Relaxed point defects in Sc2MoO6 (P321)

Each is one defect in a periodic cell, named by the atoms that it adds and removes. Nearby atoms may have rearranged, and its site needn't be the most stable one. Unless it was free, the lattice is the bulk crystal's, which may come from another functional.

One O vacancy (Mo9O53Sc18, net moment 2 μB), relaxed in r2SCAN:
80
Lattice="8.7163 0 -4.7703 -4.3581 7.5485 -4.7703 4.3581 7.5485 4.7703" pbc="T T T"
Mo 4.383 7.553 -9.503
O 4.348 4.072 -6.12
O 7.433 4.081 -6.089
O -0.152 6.594 -6.114
O 1.399 9.27 -6.062
O 7.286 9.34 -6.04
O 5.65 6.545 -5.871
O 2.802 6.847 -5.886
O 4.516 9.067 -5.788
Sc 5.847 4.726 -4.941
Mo 4.234 7.429 -4.757
Sc 1.142 7.59 -4.791
Sc 5.922 10.03 -4.573
O 7.285 0.681 -3.714
O 4.443 5.902 -3.73
O 2.816 8.236 -3.708
O -3.051 8.445 -3.686
O 8.865 13.51 -3.721
O 7.227 5.847 -3.595
O 5.658 8.38 -3.62
O -1.397 5.794 -3.453
O 1.347 5.849 -3.459
O 8.555 8.453 -3.454
O 7.441 10.95 -3.486
O 4.38 10.969 -3.486
O 5.713 13.362 -3.546
O 5.867 3.178 -3.449
O 3.112 3.441 -3.445
O 8.875 3.458 -3.373
O -0.203 8.524 -3.428
O 1.397 10.742 -3.428
Mo 8.51 5.135 -2.628
Mo 8.769 10.038 -2.465
Mo 4.414 2.537 -2.437
Mo -0.001 5.044 -2.43
Sc 3.044 9.772 -2.395
Mo -0.036 10.07 -2.38
Mo 4.335 12.581 -2.407
Sc 7.387 12.836 -2.421
Sc 7.483 2.206 -2.321
Sc 3.052 5.298 -2.293
Sc -1.798 7.534 -2.28
Sc 6.917 7.652 -2.285
O 8.598 6.517 -1.355
O 5.795 11.925 -1.361
O 3.022 1.747 -1.301
O 4.434 4.093 -1.297
O 7.571 4.128 -1.33
O 1.44 4.356 -1.303
O -0.143 6.604 -1.297
O 10.084 9.233 -1.328
O 1.319 9.269 -1.27
O 7.36 9.32 -1.287
O -0.005 11.695 -1.276
O 3.048 11.673 -1.349
O 0.176 1.578 -1.05
O 5.655 6.622 -1.091
O 2.867 6.874 -1.063
O 4.513 9.216 -1.079
O 1.291 14.19 -1.084
O 11.628 6.845 -1.038
Sc 1.233 7.563 -0.062
Sc 1.686 2.745 -0.039
Sc 5.982 4.783 -0.011
Sc 9.914 7.523 -0.01
Mo 4.412 7.619 -0.026
Sc 5.982 10.336 -0.021
Sc 1.578 12.348 -0.047
O 4.64 5.93 1.045
O 5.74 8.527 1.048
O 2.959 8.159 1.095
O 7.364 5.811 1.255
O 8.614 8.49 1.316
O 1.473 10.706 1.289
O 4.404 11.002 1.297
O 3.025 3.507 1.382
O 1.377 5.78 1.43
Sc 3.286 5.434 2.289
Sc 6.957 7.576 2.365
Sc 3.115 9.78 2.403
